Relaxed structures from a DFT study of these cases:
- the reaction O-H* + MoCl5 → O-MoCl4* + HCl at a full inhibitor layer of (dimethylamino)trimethylsilane (bound by SiMe3(NMe2) + H* → SiC3H9* + C2H7N; 2.7 per nm²), less one molecule per cell, on amorphous Al2O3 with 7.2 OH per nm²
- MoCl5 adsorbed on a full inhibitor layer of (dimethylamino)trimethylsilane (bound by SiMe3(NMe2) + H* → SiC3H9* + C2H7N; 2.7 per nm²), less one molecule per cell, on amorphous Al2O3 with 7.2 OH per nm²
- the reaction O-[C3H9Si]* + MoCl5 → O-MoCl4* + [C3H9Si]Cl at a full inhibitor layer of (dimethylamino)trimethylsilane (bound by SiMe3(NMe2) + H* → SiC3H9* + C2H7N; 2.7 per nm²), less one molecule per cell, on amorphous Al2O3 with 7.2 OH per nm²
- the reaction O-[C3H9Si]* + MoCl5 → O-MoCl4* + [C3H9Si]Cl at a full inhibitor layer of (dimethylamino)trimethylsilane (bound by SiMe3(NMe2) + H* → SiC3H9* + C2H7N; 2.7 per nm²) on amorphous Al2O3 with 7.2 OH per nm²
- the reaction O-H* + MoCl5 → O-MoCl4* + HCl at a full inhibitor layer of (dimethylamino)trimethylsilane (bound by SiMe3(NMe2) + H* → SiC3H9* + C2H7N; 2.7 per nm²) on amorphous Al2O3 with 7.2 OH per nm²
- MoCl5 adsorbed on a full inhibitor layer of (dimethylamino)trimethylsilane (bound by SiMe3(NMe2) + H* → SiC3H9* + C2H7N; 2.7 per nm²) on amorphous Al2O3 with 7.2 OH per nm²

They can include metastable forms and reference structures, such as a clean host or a free molecule. Learned potentials proposed many of the starting structures, and made any amorphous part.

A slab (Al36C9Cl5H38MoO61Si3, net moment 1 μB), relaxed in r2SCAN+rVV10 with the first 52 atoms held:
153
Lattice="10.3634 0 0 -0.0736 10.699 0 0 0 30" pbc="T T F"
H 0.559 4.656 6
H 9.607 0.713 6.199
H 5.632 10.403 6.731
O 0.467 5.129 6.829
O 9.748 10.666 6.761
H 9.216 6.821 7.071
O 5.081 10.394 7.52
H 5.85 3.325 7.611
H 1.074 0.032 7.696
O 8.667 6.339 7.703
O 9.895 2.857 7.856
O 7.309 9.059 7.923
O 7.394 1.112 8.008
O 5.21 2.731 8.013
O 2.407 3.369 8.13
Al 9.449 4.684 8.081
Al 1.776 5.05 8.104
O 2.843 6.349 8.106
Al 8.641 10.293 8.097
O 1.708 0.529 8.281
Al 1.059 2.227 8.485
Al 5.694 1.061 8.626
O 7.882 4.029 8.639
O 9.609 8.793 8.656
Al 8.473 2.212 8.85
Al 5.698 9.097 8.78
Al 8.071 7.672 8.858
O 3.776 9.044 9.201
Al 3.864 3.176 9.336
O 0.419 4.942 9.326
O 9.387 0.712 9.424
Al 3.141 7.388 9.432
O 4.031 1.361 9.509
O 6.329 7.542 9.528
Al 2.936 10.63 9.5
O 5.972 10.427 9.972
Al 6.879 4.149 10.114
O 0.801 2.328 10.245
O 5.134 4.168 10.174
Al 10.305 8.272 10.16
O 1.593 7.613 10.329
O 9.011 7.104 10.36
O 7.605 2.534 10.503
O 2.728 4.054 10.619
Al 0.226 0.58 10.739
O 4.096 6.629 10.674
Al 0.954 4.024 10.781
O 1.936 10.629 10.955
O 7.274 5.504 11.122
Al 5.875 6.843 11.183
O 9.971 9.604 11.252
Al 4.009 4.947 11.604
Al 5.879 10.122 11.639
Al 8.892 5.922 11.706
O 10.069 4.548 11.962
Al 8.003 1.817 12.092
Al 1.997 7.289 12.084
O 9.724 1.312 12.206
O 6.37 8.453 12.182
O 4.377 10.538 12.493
O 6.869 0.556 12.581
O 2.473 5.658 12.555
O 5.237 5.969 12.612
O 0.29 7.451 12.688
Al 2.541 10.396 12.702
O 4.499 3.596 12.795
Al 10.092 9.149 12.904
O 2.752 8.532 13.086
O 7.609 3.116 13.183
O 2.283 1.448 13.28
O 8.633 5.931 13.514
O 0.882 10.239 13.542
Al 0.354 1.221 13.727
Al 3.496 2.55 13.772
Al 6.011 3.337 13.808
Al 9.7 4.345 13.841
Al 7.073 8.521 13.856
Al 5.332 0.238 14.031
O 8.821 8.625 13.969
Al 2.26 5.412 14.287
Al 5.149 6.146 14.314
O 0.206 2.878 14.397
O 5.042 1.913 14.492
O 0.558 5.525 14.548
Al 9.968 7.057 14.459
H 1.611 3.347 14.797
O 2.571 3.726 14.753
O 6.511 7.148 14.769
O 6.575 9.981 14.775
O 6.039 4.722 14.925
O 3.511 6.553 14.858
O 3.798 10.049 14.894
O 9.393 0.824 14.955
Al 2.864 8.335 14.97
Al 7.652 5.631 15.1
O 1.019 8.041 15.222
O 8.645 4.164 15.363
Al 7.973 10.669 15.69
Al 9.194 2.506 15.79
H 3.696 10.318 15.82
O 8.86 6.77 15.945
H 1.925 1.204 16.063
H 0.902 8.191 16.171
O 7.564 1.623 16.268
H 8.523 7.613 16.306
H 3.315 2.081 16.732
O 3.091 8.446 16.726
H 6.935 1.908 16.942
H 1.237 4.98 16.877
O 8.27 9.463 16.891
C 2.379 1.583 16.986
H 6.052 7.168 17.067
O 10.053 2.49 17.29
H 4.795 5.935 17.337
H 0.715 10.053 17.453
H 2.615 0.709 17.598
H 5.634 10.065 17.566
C 5.27 6.829 17.75
C 1.639 4.526 17.787
H 2.718 4.692 17.827
Si 1.172 2.715 17.905
Si 4.028 8.208 18.027
H 0.736 8.4 18.108
C 0.372 9.418 18.273
Cl 5.315 2.812 18.363
Si 8.883 9.482 18.419
C 4.985 9.78 18.399
H 1.187 5.063 18.627
H 4.314 10.614 18.621
H 5.748 6.546 18.689
H 8.927 1.209 18.844
H 8.502 7.06 18.762
H 7.361 0.476 19.226
H 0.864 9.77 19.181
C 8.441 0.343 19.298
C 8.319 7.965 19.348
H 5.624 9.631 19.273
Cl 7.991 4.047 19.514
H 2.41 6.944 19.46
C 3.078 7.799 19.586
H 7.259 7.993 19.604
C 1.233 2.253 19.717
H 0.987 1.204 19.889
H 2.488 8.639 19.951
H 2.242 2.428 20.104
H 0.544 2.86 20.309
H 8.885 7.873 20.279
H 8.711 0.311 20.359
H 3.8 7.546 20.367
Mo 6.107 3.359 20.497
Cl 4.401 4.788 20.67
Cl 5.623 1.346 21.29
Cl 6.915 4.085 22.524

A slab (Al36C9Cl5H38MoO61Si3, net moment 1 μB), relaxed in r2SCAN+rVV10 with the first 52 atoms held:
153
Lattice="10.3634 0 0 -0.0736 10.699 0 0 0 30" pbc="T T F"
H 0.559 4.656 6
H 9.607 0.713 6.199
H 5.632 10.403 6.731
O 0.467 5.129 6.829
O 9.748 10.666 6.761
H 9.216 6.821 7.071
O 5.081 10.394 7.52
H 5.85 3.325 7.611
H 1.074 0.032 7.696
O 8.667 6.339 7.703
O 9.895 2.857 7.856
O 7.309 9.059 7.923
O 7.394 1.112 8.008
O 5.21 2.731 8.013
O 2.407 3.369 8.13
Al 9.449 4.684 8.081
Al 1.776 5.05 8.104
O 2.843 6.349 8.106
Al 8.641 10.293 8.097
O 1.708 0.529 8.281
Al 1.059 2.227 8.485
Al 5.694 1.061 8.626
O 7.882 4.029 8.639
O 9.609 8.793 8.656
Al 8.473 2.212 8.85
Al 5.698 9.097 8.78
Al 8.071 7.672 8.858
O 3.776 9.044 9.201
Al 3.864 3.176 9.336
O 0.419 4.942 9.326
O 9.387 0.712 9.424
Al 3.141 7.388 9.432
O 4.031 1.361 9.509
O 6.329 7.542 9.528
Al 2.936 10.63 9.5
O 5.972 10.427 9.972
Al 6.879 4.149 10.114
O 0.801 2.328 10.245
O 5.134 4.168 10.174
Al 10.305 8.272 10.16
O 1.593 7.613 10.329
O 9.011 7.104 10.36
O 7.605 2.534 10.503
O 2.728 4.054 10.619
Al 0.226 0.58 10.739
O 4.096 6.629 10.674
Al 0.954 4.024 10.781
O 1.936 10.629 10.955
O 7.274 5.504 11.122
Al 5.875 6.843 11.183
O 9.971 9.604 11.252
Al 4.009 4.947 11.604
Al 5.879 10.122 11.639
Al 8.891 5.922 11.705
O 10.069 4.549 11.961
Al 8.003 1.817 12.092
Al 1.997 7.289 12.084
O 9.723 1.311 12.206
O 6.369 8.453 12.183
O 4.377 10.538 12.494
O 6.869 0.557 12.58
O 2.472 5.658 12.556
O 5.237 5.969 12.612
O 0.29 7.451 12.689
Al 2.541 10.396 12.702
O 4.499 3.596 12.795
Al 10.091 9.149 12.904
O 2.752 8.531 13.086
O 7.608 3.116 13.183
O 2.283 1.448 13.279
O 8.632 5.932 13.513
O 0.882 10.239 13.542
Al 0.354 1.221 13.727
Al 3.495 2.55 13.772
Al 6.011 3.337 13.809
Al 9.7 4.345 13.841
Al 7.072 8.52 13.856
Al 5.331 0.238 14.032
O 8.82 8.626 13.97
Al 2.26 5.411 14.288
Al 5.149 6.146 14.314
O 0.206 2.879 14.396
O 5.041 1.913 14.492
O 0.558 5.525 14.549
Al 9.968 7.057 14.459
H 1.611 3.346 14.796
O 2.571 3.725 14.754
O 6.51 7.148 14.771
O 6.573 9.981 14.776
O 6.038 4.722 14.925
O 3.511 6.552 14.859
O 3.797 10.048 14.894
O 9.392 0.825 14.953
Al 2.863 8.334 14.97
Al 7.651 5.631 15.1
O 1.019 8.041 15.223
O 8.645 4.164 15.361
Al 7.973 10.669 15.688
Al 9.193 2.507 15.79
H 3.694 10.32 15.82
O 8.86 6.77 15.945
H 1.909 1.193 16.061
H 0.905 8.185 16.173
O 7.562 1.622 16.266
H 8.524 7.614 16.307
H 3.31 2.055 16.726
O 3.089 8.442 16.727
H 6.936 1.906 16.942
H 1.216 4.981 16.891
O 8.271 9.463 16.89
C 2.369 1.567 16.982
H 6.049 7.154 17.072
O 10.052 2.494 17.289
H 4.789 5.925 17.35
H 0.724 10.045 17.482
H 2.596 0.691 17.594
H 5.647 10.048 17.554
C 1.652 4.519 17.78
H 2.735 4.672 17.772
C 5.265 6.822 17.756
Si 1.172 2.71 17.903
Si 4.028 8.207 18.026
H 0.719 8.387 18.12
C 0.364 9.407 18.292
Cl 5.309 2.805 18.357
Si 8.874 9.487 18.422
C 4.99 9.779 18.387
H 1.247 5.056 18.643
H 4.32 10.618 18.59
H 5.742 6.545 18.698
H 8.931 1.217 18.838
H 8.49 7.068 18.78
H 7.358 0.495 19.213
H 0.848 9.744 19.209
C 8.438 0.354 19.292
H 5.621 9.642 19.269
C 8.3 7.978 19.357
Cl 7.97 4.077 19.493
H 2.395 6.968 19.465
C 3.078 7.811 19.588
H 7.239 8.004 19.606
C 1.227 2.247 19.714
H 0.973 1.199 19.883
H 2.505 8.662 19.955
H 2.237 2.413 20.105
H 0.541 2.858 20.305
H 8.86 7.893 20.293
H 8.7 0.323 20.353
H 3.798 7.546 20.367
Mo 6.099 3.365 20.488
Cl 4.377 4.773 20.668
Cl 5.639 1.347 21.284
Cl 6.912 4.105 22.506

A slab (Al36C9Cl5H38MoO61Si3, net moment 1 μB), relaxed in r2SCAN+rVV10 with the first 52 atoms held:
153
Lattice="10.3634 0 0 -0.0736 10.699 0 0 0 30" pbc="T T F"
H 0.559 4.656 6
H 9.607 0.713 6.199
H 5.632 10.403 6.731
O 0.467 5.129 6.829
O 9.748 10.666 6.761
H 9.216 6.821 7.071
O 5.081 10.394 7.52
H 5.85 3.325 7.611
H 1.074 0.032 7.696
O 8.667 6.339 7.703
O 9.895 2.857 7.856
O 7.309 9.059 7.923
O 7.394 1.112 8.008
O 5.21 2.731 8.013
O 2.407 3.369 8.13
Al 9.449 4.684 8.081
Al 1.776 5.05 8.104
O 2.843 6.349 8.106
Al 8.641 10.293 8.097
O 1.708 0.529 8.281
Al 1.059 2.227 8.485
Al 5.694 1.061 8.626
O 7.882 4.029 8.639
O 9.609 8.793 8.656
Al 8.473 2.212 8.85
Al 5.698 9.097 8.78
Al 8.071 7.672 8.858
O 3.776 9.044 9.201
Al 3.864 3.176 9.336
O 0.419 4.942 9.326
O 9.387 0.712 9.424
Al 3.141 7.388 9.432
O 4.031 1.361 9.509
O 6.329 7.542 9.528
Al 2.936 10.63 9.5
O 5.972 10.427 9.972
Al 6.879 4.149 10.114
O 0.801 2.328 10.245
O 5.134 4.168 10.174
Al 10.305 8.272 10.16
O 1.593 7.613 10.329
O 9.011 7.104 10.36
O 7.605 2.534 10.503
O 2.728 4.054 10.619
Al 0.226 0.58 10.739
O 4.096 6.629 10.674
Al 0.954 4.024 10.781
O 1.936 10.629 10.955
O 7.274 5.504 11.122
Al 5.875 6.843 11.183
O 9.971 9.604 11.252
Al 4.009 4.947 11.604
Al 5.878 10.122 11.64
Al 8.891 5.923 11.705
O 10.067 4.548 11.96
Al 8.003 1.816 12.092
Al 1.995 7.289 12.083
O 9.724 1.313 12.203
O 6.369 8.452 12.186
O 4.376 10.535 12.497
O 6.87 0.556 12.58
O 2.471 5.658 12.552
O 5.238 5.968 12.613
O 0.288 7.45 12.686
Al 2.539 10.394 12.702
O 4.498 3.596 12.797
Al 10.088 9.148 12.903
O 2.75 8.53 13.087
O 7.609 3.115 13.184
O 2.284 1.445 13.285
O 8.63 5.931 13.514
O 0.879 10.238 13.541
Al 0.353 1.22 13.724
Al 3.496 2.55 13.775
Al 6.011 3.334 13.81
Al 9.7 4.344 13.837
Al 7.07 8.518 13.861
Al 5.327 0.235 14.037
O 8.818 8.622 13.97
Al 2.258 5.409 14.283
Al 5.15 6.142 14.315
O 0.208 2.878 14.391
O 5.041 1.911 14.492
O 0.557 5.525 14.543
Al 9.966 7.057 14.458
H 1.607 3.346 14.793
O 2.568 3.725 14.752
O 6.508 7.147 14.78
O 6.572 9.98 14.779
O 9.382 0.828 14.94
O 6.04 4.719 14.927
O 3.511 6.545 14.856
O 3.8 10.043 14.902
Al 2.866 8.328 14.969
Al 7.652 5.628 15.101
O 1.019 8.04 15.218
O 8.649 4.163 15.36
Al 7.968 10.675 15.688
Al 9.195 2.503 15.782
H 3.719 10.285 15.838
O 8.86 6.767 15.946
H 2.062 1.325 16.155
H 0.894 8.207 16.162
O 7.56 1.627 16.273
H 8.524 7.607 16.316
O 3.107 8.427 16.722
H 1.186 5.025 16.849
H 3.364 2.287 16.877
O 8.283 9.48 16.894
H 6.978 1.891 16.995
C 2.453 1.729 17.096
H 6 7.066 17.106
O 10.063 2.468 17.273
H 0.687 10.249 17.301
H 4.766 5.833 17.467
H 2.716 0.872 17.72
H 5.68 9.953 17.663
C 1.512 4.62 17.809
C 5.227 6.762 17.815
Si 1.137 2.789 17.948
H 2.573 4.842 17.952
H 0.884 8.629 18.005
Si 3.993 8.157 18.052
C 0.444 9.618 18.159
Si 8.963 9.532 18.393
C 4.983 9.693 18.465
H 0.952 5.158 18.58
H 4.326 10.547 18.648
Cl 5.414 2.504 18.71
Cl 7.941 4.301 18.76
H 5.724 6.56 18.768
H 8.854 7.081 18.752
H 8.795 1.244 18.891
H 0.955 10.038 19.027
C 8.541 7.967 19.309
H 7.365 0.341 19.434
C 8.454 0.316 19.356
H 2.258 6.945 19.392
H 5.573 9.537 19.372
H 7.47 7.882 19.503
C 2.967 7.758 19.564
C 1.119 2.377 19.772
H 2.41 8.623 19.924
H 0.895 1.327 19.964
H 2.094 2.6 20.214
H 0.372 2.981 20.296
Mo 6.401 3.833 20.337
H 9.054 7.946 20.274
H 8.864 0.278 20.37
H 3.639 7.445 20.368
Cl 4.33 4.647 20.707
Cl 7.222 5.604 21.534
Cl 6.924 2.252 21.764

A slab (Al36C9H38O61Si3), relaxed in r2SCAN+rVV10 with the first 52 atoms held:
147
Lattice="10.3634 0 0 -0.0736 10.699 0 0 0 27.5" pbc="T T F"
H 0.559 4.656 6
H 9.607 0.713 6.199
H 5.632 10.403 6.731
O 0.467 5.129 6.829
O 9.748 10.666 6.761
H 9.216 6.821 7.071
O 5.081 10.394 7.52
H 5.85 3.325 7.611
H 1.074 0.032 7.696
O 8.667 6.339 7.703
O 9.895 2.857 7.856
O 7.309 9.059 7.923
O 7.394 1.112 8.008
O 5.21 2.731 8.013
O 2.407 3.369 8.13
Al 9.449 4.684 8.081
Al 1.776 5.05 8.104
O 2.843 6.349 8.106
Al 8.641 10.293 8.097
O 1.708 0.529 8.281
Al 1.059 2.227 8.485
Al 5.694 1.061 8.626
O 7.882 4.029 8.639
O 9.609 8.793 8.656
Al 8.473 2.212 8.85
Al 5.698 9.097 8.78
Al 8.071 7.672 8.858
O 3.776 9.044 9.201
Al 3.864 3.176 9.336
O 0.419 4.942 9.326
O 9.387 0.712 9.424
Al 3.141 7.388 9.432
O 4.031 1.361 9.509
O 6.329 7.542 9.528
Al 2.936 10.63 9.5
O 5.972 10.427 9.972
Al 6.879 4.149 10.114
O 0.801 2.328 10.245
O 5.134 4.168 10.174
Al 10.305 8.272 10.16
O 1.593 7.613 10.329
O 9.011 7.104 10.36
O 7.605 2.534 10.503
O 2.728 4.054 10.619
Al 0.226 0.58 10.739
O 4.096 6.629 10.674
Al 0.954 4.024 10.781
O 1.936 10.629 10.955
O 7.274 5.504 11.122
Al 5.875 6.843 11.183
O 9.971 9.604 11.252
Al 4.009 4.947 11.604
Al 5.888 10.124 11.644
Al 8.888 5.933 11.698
O 10.048 4.545 11.947
Al 8.017 1.817 12.087
Al 1.989 7.272 12.088
O 9.744 1.323 12.212
O 6.376 8.451 12.192
O 4.387 10.521 12.514
O 6.891 0.557 12.573
O 2.468 5.647 12.556
O 5.237 5.967 12.616
O 0.268 7.433 12.673
Al 2.547 10.384 12.696
O 4.52 3.563 12.764
Al 10.082 9.13 12.898
O 2.733 8.528 13.083
O 7.642 3.122 13.184
O 2.306 1.417 13.325
O 8.608 5.932 13.508
O 0.874 10.217 13.538
Al 0.396 1.198 13.713
Al 3.491 2.584 13.816
Al 6.017 3.324 13.783
Al 9.663 4.358 13.8
Al 7.063 8.511 13.874
O 8.814 8.625 13.976
Al 5.326 0.227 14.057
O 0.294 2.911 14.333
Al 2.26 5.353 14.3
Al 5.132 6.131 14.321
O 5.061 1.907 14.499
O 0.539 5.507 14.515
Al 9.965 7.04 14.457
H 1.243 3.251 14.645
O 2.61 3.732 14.774
O 6.489 7.146 14.8
O 6.607 9.997 14.786
O 9.407 0.914 14.935
O 6.052 4.709 14.909
O 3.495 6.551 14.852
O 3.853 9.984 14.935
Al 2.846 8.306 14.965
Al 7.641 5.623 15.092
O 0.994 8.026 15.21
O 8.661 4.143 15.345
Al 8.029 10.67 15.665
Al 9.197 2.522 15.855
O 8.851 6.747 15.942
H 3.811 10.155 15.889
H 0.9 8.132 16.166
O 7.616 1.602 16.348
H 8.538 7.587 16.328
O 3.009 8.423 16.732
O 8.421 9.501 16.868
H 2.974 2.481 16.967
H 1.864 5.214 17.02
H 7.018 1.8 17.07
O 10.22 2.548 17.221
H 5.676 6.652 17.154
H 5.873 9.513 17.507
H 0.637 0.213 17.645
H 0.22 5.518 17.585
H 4.258 5.67 17.565
C 1.171 5.046 17.847
C 4.874 6.514 17.884
H 1.082 9.244 17.915
C 2.63 2.389 18
Si 3.894 8.105 18.056
Si 0.961 3.221 18.205
H 2.596 1.331 18.269
C 5.12 9.498 18.301
C 0.452 10.045 18.302
H 4.616 10.47 18.333
Si 9.006 9.635 18.407
H 3.375 2.874 18.638
H 1.585 5.554 18.721
H 5.344 6.247 18.835
H 9.247 7.191 18.755
H 8.632 1.298 18.943
H 5.651 9.38 19.249
H 7.175 0.332 19.262
C 8.263 0.345 19.329
H 7.647 7.74 19.26
C 8.709 8 19.256
H 0.852 10.321 19.281
H 1.874 7.552 19.446
C 2.849 8.013 19.61
C 0.406 3.028 19.981
H 2.675 9.008 20.023
H 9.802 3.508 20.151
H 0.307 1.977 20.261
H 9.05 8.027 20.294
H 8.527 0.304 20.389
H 3.37 7.428 20.373
H 1.127 3.487 20.663

A slab (Al36C9Cl5H38MoO61Si3, net moment 1 μB), relaxed in r2SCAN+rVV10 with the first 52 atoms held:
153
Lattice="10.3634 0 0 -0.0736 10.699 0 0 0 30" pbc="T T F"
H 0.559 4.656 6
H 9.607 0.713 6.199
H 5.632 10.403 6.731
O 0.467 5.129 6.829
O 9.748 10.666 6.761
H 9.216 6.821 7.071
O 5.081 10.394 7.52
H 5.85 3.325 7.611
H 1.074 0.032 7.696
O 8.667 6.339 7.703
O 9.895 2.857 7.856
O 7.309 9.059 7.923
O 7.394 1.112 8.008
O 5.21 2.731 8.013
O 2.407 3.369 8.13
Al 9.449 4.684 8.081
Al 1.776 5.05 8.104
O 2.843 6.349 8.106
Al 8.641 10.293 8.097
O 1.708 0.529 8.281
Al 1.059 2.227 8.485
Al 5.694 1.061 8.626
O 7.882 4.029 8.639
O 9.609 8.793 8.656
Al 8.473 2.212 8.85
Al 5.698 9.097 8.78
Al 8.071 7.672 8.858
O 3.776 9.044 9.201
Al 3.864 3.176 9.336
O 0.419 4.942 9.326
O 9.387 0.712 9.424
Al 3.141 7.388 9.432
O 4.031 1.361 9.509
O 6.329 7.542 9.528
Al 2.936 10.63 9.5
O 5.972 10.427 9.972
Al 6.879 4.149 10.114
O 0.801 2.328 10.245
O 5.134 4.168 10.174
Al 10.305 8.272 10.16
O 1.593 7.613 10.329
O 9.011 7.104 10.36
O 7.605 2.534 10.503
O 2.728 4.054 10.619
Al 0.226 0.58 10.739
O 4.096 6.629 10.674
Al 0.954 4.024 10.781
O 1.936 10.629 10.955
O 7.274 5.504 11.122
Al 5.875 6.843 11.183
O 9.971 9.604 11.252
Al 4.009 4.947 11.604
Al 5.916 10.113 11.64
Al 8.89 5.936 11.686
O 10.023 4.551 11.899
Al 8.043 1.809 12.07
Al 2.003 7.244 12.099
O 9.746 1.288 12.238
O 6.397 8.433 12.178
O 6.919 0.558 12.549
O 4.405 10.482 12.497
O 2.505 5.621 12.627
O 5.232 5.982 12.62
O 4.524 3.582 12.749
O 0.272 7.41 12.651
Al 2.558 10.377 12.698
Al 10.111 9.118 12.896
O 2.713 8.523 13.095
O 7.708 3.153 13.151
O 2.36 1.41 13.306
O 8.604 5.908 13.5
O 0.865 10.231 13.577
Al 6.059 3.33 13.72
Al 9.605 4.296 13.745
Al 0.384 1.203 13.767
Al 3.551 2.55 13.786
Al 7.083 8.479 13.856
Al 5.325 0.192 14.044
O 0.405 2.964 14.047
O 8.829 8.609 13.952
Al 5.141 6.143 14.324
O 5.126 1.897 14.391
Al 2.281 5.358 14.39
Al 9.974 6.994 14.423
O 0.541 5.451 14.451
H 1.16 3.25 14.589
O 6.612 9.963 14.73
O 6.51 7.131 14.807
O 6.086 4.701 14.853
O 3.515 6.583 14.914
O 3.859 9.976 14.926
O 2.858 3.727 14.967
Al 2.82 8.342 15.008
O 9.398 1.079 15.07
Al 7.658 5.62 15.086
O 0.978 7.975 15.18
O 8.675 4.107 15.354
Al 8.004 10.68 15.612
O 8.881 6.717 15.92
H 3.775 10.258 15.854
Al 8.855 2.539 16.143
H 0.861 8.169 16.122
O 7.357 1.528 16.239
H 8.575 7.564 16.297
Cl 1.673 1.379 16.402
H 6.507 1.662 16.701
O 2.809 8.594 16.772
O 8.448 9.489 16.766
Mo 2.893 3.19 17.118
Cl 1.333 4.836 17.161
Cl 4.618 1.437 17.32
Cl 4.636 4.558 17.431
H 5.809 8.645 17.372
H 5.331 6.961 17.453
O 9.421 2.666 17.761
C 5.27 7.915 17.98
H 0.728 9.65 18.11
Si 3.48 8.382 18.247
Si 8.68 9.491 18.401
H 0.154 0.542 18.52
H 9.618 7.267 18.484
H 7.876 7.118 18.692
C 0.006 10.176 18.743
H 7.071 4.518 18.782
H 6.332 10.115 18.799
H 2.795 6.038 18.863
H 5.799 7.804 18.929
H 2.729 10.681 18.902
H 7.449 0.81 19.023
H 6.559 2.835 18.95
C 8.744 7.723 18.955
H 9.844 5.513 19.114
C 7.288 10.438 19.205
Cl 2.485 2.768 19.303
Si 9.055 3.164 19.286
C 2.655 7.043 19.255
C 3.343 9.902 19.347
C 7.231 3.597 19.351
H 1.581 7.217 19.366
H 4.309 10.351 19.58
C 9.939 4.707 19.832
H 0.313 10.027 19.781
H 0.635 4.547 20.029
H 8.891 7.651 20.036
H 3.086 7.061 20.262
H 2.873 9.618 20.291
H 7.252 10.289 20.287
H 6.917 3.802 20.379
H 9.039 0.969 20.599
C 9.504 1.948 20.636
H 0.223 1.806 20.669
H 9.473 5.041 20.764
H 9.215 2.42 21.581

A slab (Al36C9H38O61Si3), relaxed in r2SCAN+rVV10 with the first 52 atoms held:
147
Lattice="10.3634 0 0 -0.0736 10.699 0 0 0 27.5" pbc="T T F"
H 0.559 4.656 6
H 9.607 0.713 6.199
H 5.632 10.403 6.731
O 0.467 5.129 6.829
O 9.748 10.666 6.761
H 9.216 6.821 7.071
O 5.081 10.394 7.52
H 5.85 3.325 7.611
H 1.074 0.032 7.696
O 8.667 6.339 7.703
O 9.895 2.857 7.856
O 7.309 9.059 7.923
O 7.394 1.112 8.008
O 5.21 2.731 8.013
O 2.407 3.369 8.13
Al 9.449 4.684 8.081
Al 1.776 5.05 8.104
O 2.843 6.349 8.106
Al 8.641 10.293 8.097
O 1.708 0.529 8.281
Al 1.059 2.227 8.485
Al 5.694 1.061 8.626
O 7.882 4.029 8.639
O 9.609 8.793 8.656
Al 8.473 2.212 8.85
Al 5.698 9.097 8.78
Al 8.071 7.672 8.858
O 3.776 9.044 9.201
Al 3.864 3.176 9.336
O 0.419 4.942 9.326
O 9.387 0.712 9.424
Al 3.141 7.388 9.432
O 4.031 1.361 9.509
O 6.329 7.542 9.528
Al 2.936 10.63 9.5
O 5.972 10.427 9.972
Al 6.879 4.149 10.114
O 0.801 2.328 10.245
O 5.134 4.168 10.174
Al 10.305 8.272 10.16
O 1.593 7.613 10.329
O 9.011 7.104 10.36
O 7.605 2.534 10.503
O 2.728 4.054 10.619
Al 0.226 0.58 10.739
O 4.096 6.629 10.674
Al 0.954 4.024 10.781
O 1.936 10.629 10.955
O 7.274 5.504 11.122
Al 5.875 6.843 11.183
O 9.971 9.604 11.252
Al 4.009 4.947 11.604
Al 5.877 10.123 11.642
Al 8.891 5.924 11.704
O 10.064 4.548 11.957
Al 8.006 1.815 12.091
Al 1.993 7.286 12.084
O 9.728 1.314 12.203
O 6.369 8.453 12.188
O 4.376 10.534 12.508
O 6.871 0.556 12.58
O 2.47 5.654 12.551
O 5.238 5.969 12.614
O 0.283 7.447 12.681
Al 2.538 10.392 12.698
O 4.497 3.595 12.801
Al 10.088 9.146 12.903
O 2.745 8.53 13.088
O 7.612 3.116 13.18
O 2.293 1.438 13.302
O 8.626 5.931 13.512
O 0.88 10.238 13.535
Al 0.361 1.221 13.722
Al 3.501 2.55 13.786
Al 6.014 3.332 13.808
Al 9.697 4.342 13.831
Al 7.069 8.515 13.865
Al 5.333 0.229 14.047
O 8.817 8.621 13.968
Al 2.258 5.402 14.282
Al 5.149 6.142 14.316
O 0.218 2.882 14.385
O 5.047 1.909 14.497
O 0.556 5.524 14.534
Al 9.962 7.054 14.454
H 1.605 3.343 14.8
O 2.569 3.721 14.77
O 6.504 7.148 14.789
O 6.59 9.983 14.784
O 9.39 0.838 14.932
O 6.043 4.717 14.923
O 3.507 6.543 14.852
O 3.833 10.013 14.927
Al 2.857 8.321 14.97
Al 7.654 5.626 15.1
O 1.007 8.041 15.211
O 8.65 4.158 15.357
Al 7.996 10.666 15.685
Al 9.219 2.507 15.784
O 8.861 6.764 15.943
H 3.795 10.198 15.879
H 0.891 8.182 16.161
O 7.576 1.62 16.279
H 8.536 7.603 16.324
H 2.396 1.604 16.497
O 3.062 8.413 16.728
H 1.114 5.128 16.829
O 8.34 9.487 16.894
H 7.031 1.847 17.033
H 5.86 6.82 17.147
O 10.093 2.471 17.265
H 3.453 2.654 17.447
H 4.491 5.722 17.412
C 2.561 2.025 17.494
H 0.626 10.602 17.545
H 5.834 9.637 17.615
C 5.035 6.577 17.822
C 1.272 4.818 17.864
H 0.964 8.925 18.003
Si 1.033 2.974 18.084
Si 3.943 8.088 18.053
H 2.767 1.186 18.163
H 2.265 5.141 18.183
C 0.422 9.828 18.289
C 5.068 9.545 18.391
Si 8.945 9.582 18.427
H 4.505 10.482 18.444
H 0.535 5.36 18.464
H 8.975 7.126 18.735
H 5.474 6.267 18.775
H 8.69 1.274 18.916
H 0.856 10.158 19.235
C 8.306 0.346 19.346
H 7.215 0.367 19.324
C 8.56 7.973 19.289
H 5.588 9.426 19.346
H 2.02 7.185 19.385
H 7.485 7.811 19.386
C 2.889 7.817 19.577
C 0.816 2.659 19.913
H 2.531 8.76 19.991
H 0.711 1.597 20.142
H 10.29 3.17 20.292
H 3.489 7.327 20.349
H 8.994 7.953 20.293
H 8.614 0.321 20.395
H 1.676 3.037 20.473
